Relaxed crystal structures

YbSiBr6 (P-31m), relaxed in r2SCAN+rVV10:
{"group": "P-31m", "cell": {"a": 6.892, "c": 13.129}, "sites": [["Yb", "2c", "1/3", "2/3", 0], ["Si", "2e", 0, 0, 0.4113], ["Br", "6k", 0.3046, 0, 0.3595], ["Br", "6k", 0.3422, 0, 0.8812]]}

YbSiBr6 (P-3), relaxed in r2SCAN+rVV10:
{"group": "P-3", "cell": {"a": 7.066, "c": 39.785}, "sites": [["Yb", "2c", 0, 0, 0.0801], ["Yb", "2d", "1/3", "2/3", 0.081], ["Yb", "2d", "1/3", "2/3", 0.9203], ["Br", "6g", 0.6649, -0.0026, 0.0393], ["Br", "6g", 0.3344, 0.0036, 0.1213], ["Si", "2d", "1/3", "2/3", 0.2209], ["Br", "2d", "1/3", "2/3", 0.2759], ["Br", "6g", 0.048, 0.683, 0.2024], ["Si", "2d", "1/3", "2/3", 0.6698], ["Br", "2d", "1/3", "2/3", 0.7248], ["Br", "6g", 0.2991, 0.9415, 0.6513], ["Si", "2d", "1/3", "2/3", 0.4462], ["Br", "2d", "1/3", "2/3", 0.5012], ["Br", "6g", 0.2943, 0.9386, 0.4277]]}

YbBr2 (P-3m1), relaxed in r2SCAN+rVV10:
{"group": "P-3m1", "cell": {"a": 4.16, "c": 6.283}, "sites": [["Yb", "1a", 0, 0, 0], ["Br", "2d", "1/3", "2/3", 0.2534]]}

YbSiBr6 (P-3), relaxed in r2SCAN+rVV10:
{"group": "P-3", "cell": {"a": 14.197, "c": 16.349}, "sites": [["Yb", "1a", 0, 0, 0], ["Yb", "3e", 0.5, 0, 0], ["Yb", "6g", 0.347, 0.1744, 0.0018], ["Br", "6g", 0.1688, 0.0001, 0.0933], ["Br", "6g", 0.3306, 0.3338, 0.0995], ["Br", "6g", 0.497, 0.1605, 0.0982], ["Br", "6g", 0.1602, 0.4964, 0.0963], ["Si", "2d", "1/3", "2/3", 0.3358], ["Si", "2d", "1/3", "2/3", 0.478], ["Br", "6g", 0.4923, 0.7998, 0.2933], ["Br", "6g", 0.1692, 0.5461, 0.5201], ["Si", "6g", 0.2959, 0.0595, 0.3576], ["Br", "6g", 0.3075, 0.0701, 0.4912], ["Br", "6g", 0.4049, 0.0061, 0.3087], ["Br", "6g", 0.3401, 0.2192, 0.3049], ["Br", "6g", 0.1269, 0.9422, 0.3232]]}

YbSiBr6 (R-3), relaxed in r2SCAN+rVV10:
{"group": "R-3", "cell": {"a": 6.529, "c": 18.038}, "sites": [["Si", "3a", 0, 0, 0], ["Yb", "3b", 0, 0, 0.5], ["Br", "18f", 0.3169, 0.2968, 0.0774]]}

YbSiBr6 (P-1), relaxed in r2SCAN+rVV10:
{"group": "P-1", "cell": {"a": 10.748, "b": 14.017, "c": 16.625, "alpha": 81.73, "beta": 105.83, "gamma": 109.56}, "sites": [["Yb", "2i", 0.3854, 0.3465, 0.4948], ["Yb", "2i", 0.8112, 0.4539, 0.5002], ["Yb", "2i", 0.3879, 0.8461, 0.501], ["Yb", "2i", 0.8128, 0.9531, 0.5051], ["Br", "2i", 0.6364, 0.9767, 0.6009], ["Br", "2i", 0.0463, 0.0777, 0.5991], ["Br", "2i", 0.4365, 0.1755, 0.5954], ["Br", "2i", 0.8288, 0.2805, 0.6018], ["Br", "2i", 0.2452, 0.3797, 0.5967], ["Br", "2i", 0.6349, 0.4713, 0.5973], ["Br", "2i", 0.0425, 0.5728, 0.603], ["Br", "2i", 0.4376, 0.6746, 0.6014], ["Br", "2i", 0.8299, 0.7805, 0.6097], ["Br", "2i", 0.2406, 0.8821, 0.5963], ["Si", "2i", 0.1423, 0.2294, 0.8366], ["Si", "2i", 0.1978, 0.2174, 0.9818], ["Br", "2i", 0.9437, 0.1136, 0.793], ["Br", "2i", 0.3038, 0.2011, 0.7946], ["Br", "2i", 0.128, 0.3829, 0.7943], ["Br", "2i", 0.396, 0.3325, 0.0248], ["Br", "2i", 0.0378, 0.2456, 0.0252], ["Br", "2i", 0.2102, 0.0638, 0.0242], ["Si", "2i", 0.7427, 0.4487, 0.8545], ["Br", "2i", 0.7957, 0.4448, 0.9917], ["Br", "2i", 0.9057, 0.5639, 0.8057], ["Br", "2i", 0.551, 0.4849, 0.8052], ["Br", "2i", 0.7181, 0.2998, 0.8129], ["Si", "2i", 0.3266, 0.8674, 0.8492], ["Br", "2i", 0.3782, 0.8563, 0.9865], ["Br", "2i", 0.4894, 0.9895, 0.8051], ["Br", "2i", 0.1342, 0.9016, 0.8016], ["Br", "2i", 0.3055, 0.722, 0.8027]]}

YbSiBr6 (P-1), relaxed in r2SCAN+rVV10:
{"group": "P-1", "cell": {"a": 12.157, "b": 7.071, "c": 32.609, "alpha": 86.36, "beta": 86.42, "gamma": 90.56}, "sites": [["Yb", "2i", 0.226, 0.2236, 0.0981], ["Yb", "2i", 0.3903, 0.725, 0.0982], ["Yb", "2i", 0.5703, 0.227, 0.0983], ["Yb", "2i", 0.7502, 0.7275, 0.0972], ["Yb", "2i", 0.9135, 0.2285, 0.0976], ["Br", "2i", 0.7289, 0.3811, 0.1476], ["Br", "2i", 0.0626, 0.3729, 0.148], ["Br", "2i", 0.395, 0.3777, 0.1478], ["Br", "2i", 0.8854, 0.8951, 0.1482], ["Br", "2i", 0.2366, 0.8907, 0.1483], ["Br", "2i", 0.5627, 0.8744, 0.1448], ["Br", "2i", 0.9063, 0.5632, 0.048], ["Br", "2i", 0.2523, 0.5589, 0.0477], ["Br", "2i", 0.5768, 0.5775, 0.0504], ["Br", "2i", 0.0773, 0.0737, 0.0484], ["Br", "2i", 0.4114, 0.0737, 0.0486], ["Br", "2i", 0.7439, 0.0765, 0.0484], ["Si", "2i", 0.0458, 0.681, 0.2659], ["Si", "2i", 0.0403, 0.6805, 0.3372], ["Br", "2i", 0.0563, 0.3859, 0.3626], ["Br", "2i", 0.1808, 0.8552, 0.3534], ["Br", "2i", 0.8812, 0.802, 0.358], ["Br", "2i", 0.0449, -0.0202, 0.2421], ["Br", "2i", 0.1988, 0.5398, 0.2452], ["Br", "2i", 0.8997, 0.5257, 0.2478], ["Si", "2i", 0.5413, 0.8567, 0.2705], ["Br", "2i", 0.5292, 0.8361, 0.3379], ["Br", "2i", 0.5387, 0.568, 0.2487], ["Br", "2i", 0.6966, 0.0006, 0.248], ["Br", "2i", 0.401, 0.0174, 0.2479], ["Si", "2i", 0.562, 0.3127, 0.3983], ["Br", "2i", 0.5962, 0.5588, 0.4335], ["Br", "2i", 0.5464, 0.0612, 0.4416], ["Br", "2i", 0.6985, 0.2877, 0.3516], ["Br", "2i", 0.4058, 0.3449, 0.3682], ["Si", "2i", 0.1641, 0.8145, 0.4822], ["Br", "2i", 0.1432, 0.7904, 0.5497], ["Br", "2i", 0.199, 0.1108, 0.4604], ["Br", "2i", 0.3028, 0.6411, 0.4611], ["Br", "2i", 0.0126, 0.7121, 0.4574]]}

YbSiBr6 (P-1), relaxed in r2SCAN+rVV10:
{"group": "P-1", "cell": {"a": 23.027, "b": 7.109, "c": 15.244, "alpha": 113.97, "beta": 90.25, "gamma": 97.71}, "sites": [["Yb", "2i", 0.0461, 0.2472, 0.9749], ["Yb", "2i", 0.1293, 0.7352, 0.9235], ["Yb", "2i", 0.2808, 0.2133, 0.8354], ["Yb", "2i", 0.2943, 0.7079, 0.8234], ["Br", "2i", 0.6616, 0.1004, 0.2899], ["Br", "2i", 0.7577, 0.6842, 0.3085], ["Br", "2i", 0.8147, 0.1527, 0.2158], ["Br", "2i", 0.9131, 0.6892, 0.1818], ["Br", "2i", 0.9834, 0.1895, 0.1298], ["Br", "2i", 0.0688, 0.6853, 0.0801], ["Br", "2i", 0.1455, 0.1625, 0.0453], ["Br", "2i", 0.2294, 0.5868, -0.0367], ["Br", "2i", 0.3102, 0.0967, 0.979], ["Br", "2i", 0.3776, 0.5204, 0.8716], ["Si", "2i", 0.5499, 0.1906, 0.8257], ["Si", "2i", 0.5255, 0.0911, 0.6633], ["Br", "2i", 0.5539, 0.5299, 0.8986], ["Br", "2i", 0.636, 0.0973, 0.8393], ["Br", "2i", 0.4833, 0.0292, 0.8851], ["Br", "2i", 0.496, 0.752, 0.5991], ["Br", "2i", 0.455, 0.2581, 0.6473], ["Br", "2i", 0.6044, 0.1754, 0.5984], ["Si", "2i", 0.7361, 0.7056, 0.5944], ["Br", "2i", 0.7335, 0.663, 0.7297], ["Br", "2i", 0.7663, 0.0346, 0.6268], ["Br", "2i", 0.7967, 0.5095, 0.5017], ["Br", "2i", 0.6483, 0.6139, 0.5211], ["Si", "2i", 0.9395, 0.2471, 0.6023], ["Br", "2i", 0.8974, 0.1114, 0.4561], ["Br", "2i", 0.944, 0.9959, 0.6499], ["Br", "2i", 0.0278, 0.4099, 0.6026], ["Br", "2i", 0.8882, 0.4746, 0.7017]]}

YbSiBr6 (P1), relaxed in r2SCAN+rVV10:
{"group": "P1", "cell": {"a": 8.934, "b": 8.148, "c": 16.265, "alpha": 89.07, "beta": 96.75, "gamma": 76.3}, "sites": [["Yb", "1a", 0, 0, 0], ["Yb", "1a", -0.0014, 0.501, -0.0016], ["Yb", "1a", 0.4199, 0.1395, 0.0998], ["Yb", "1a", 0.4192, 0.6409, 0.0997], ["Br", "1a", 0.3247, 0.9182, 0.978], ["Br", "1a", 0.3246, 0.4188, 0.9779], ["Br", "1a", 0.7099, 0.067, 0.0496], ["Br", "1a", 0.7058, 0.576, 0.0454], ["Br", "1a", 0.0943, 0.2228, 0.1205], ["Br", "1a", 0.0937, 0.7208, 0.1215], ["Br", "1a", 0.9485, 0.7692, 0.8841], ["Br", "1a", 0.9357, 0.2689, 0.8873], ["Br", "1a", 0.4725, 0.8727, 0.2149], ["Br", "1a", 0.481, 0.3713, 0.212], ["Si", "1a", 0.997, 0.3513, 0.3852], ["Si", "1a", 0.8838, 0.1272, 0.4076], ["Br", "1a", -0.0011, 0.5034, 0.4954], ["Br", "1a", 0.8878, -0.02, 0.295], ["Br", "1a", 0.8656, 0.5096, 0.2771], ["Br", "1a", 1.0236, 0.9716, 0.5146], ["Br", "1a", 0.2366, 0.2395, 0.3602], ["Br", "1a", 0.6437, 0.2221, 0.4348], ["Si", "1a", 0.3198, 0.1742, 0.7201], ["Br", "1a", 0.1825, 0.4321, 0.7341], ["Br", "1a", 0.1798, 0.9909, 0.7394], ["Br", "1a", 0.3885, 0.1526, 0.5952], ["Br", "1a", 0.5278, 0.1191, 0.8122], ["Si", "1a", 0.633, 0.5899, 0.6716], ["Br", "1a", 0.7714, 0.3323, 0.6602], ["Br", "1a", 0.7726, 0.7728, 0.6512], ["Br", "1a", 0.5612, 0.6159, 0.7963], ["Br", "1a", 0.4271, 0.6415, 0.5781]]}

YbSiBr6 (P-1), relaxed in r2SCAN+rVV10:
{"group": "P-1", "cell": {"a": 8.941, "b": 8.152, "c": 16.331, "alpha": 91.77, "beta": 98.08, "gamma": 75.3}, "sites": [["Yb", "2i", 0.2121, 0.0705, 0.0516], ["Yb", "2i", 0.2107, 0.571, 0.0501], ["Br", "2i", 0.1148, 0.8409, 0.9293], ["Br", "2i", 0.1145, 0.3393, 0.9292], ["Br", "1d", 0.5, 0, 0], ["Br", "1e", 0.5, 0.5, 0], ["Br", "2i", 0.2673, 0.8111, 0.1656], ["Br", "2i", 0.2774, 0.3111, 0.1635], ["Si", "2i", 0.5733, 0.0936, 0.4878], ["Br", "2i", 0.6178, 0.2297, 0.6041], ["Br", "2i", 0.437, 0.2718, 0.3897], ["Br", "2i", 0.7945, 0.9479, 0.4487], ["Si", "2i", 0.882, 0.4192, 0.3285], ["Br", "2i", 0.0218, 0.1608, 0.3098], ["Br", "2i", 0.022, 0.6013, 0.315], ["Br", "2i", 0.8126, 0.4406, 0.4525], ["Br", "2i", 0.6727, 0.4778, 0.2354]]}

LuSiBr6 (P-31m), relaxed in r2SCAN+rVV10:
{"group": "P-31m", "cell": {"a": 6.811, "c": 13.306}, "sites": [["Lu", "2c", "1/3", "2/3", 0], ["Si", "2e", 0, 0, 0.4126], ["Br", "6k", 0.3079, 0, 0.3609], ["Br", "6k", 0.3469, 0, 0.881]]}
